Relaxed structures from a DFT study of gaseous SnBr2; name: tin dibromide

They can include metastable forms and fragments. An ion may have rearranged or come apart. Learned potentials proposed many of the starting structures.

The neutral form of SnBr2 (2 Br and 1 Sn atoms, singlet), relaxed in ωB97X-D3(BJ):
3
pbc="F F F"
Sn 0.454 0.915 0.374
Br -1.804 -0.061 0.755
Br 1.351 -0.855 -1.129

The cation of SnBr2 (2 Br and 1 Sn atoms, charge +1, doublet), relaxed in ωB97X-D3(BJ):
3
pbc="F F F"
Sn 0.339 0.665 0.288
Br -1.913 0.108 0.894
Br 1.574 -0.773 -1.182

The anion of SnBr2 (2 Br and 1 Sn atoms, charge -1, doublet), relaxed in ωB97X-D3(BJ):
3
pbc="F F F"
Sn -0.335 0.406 -1.03
Br -1.63 0.142 1.236
Br 1.965 -0.548 -0.206
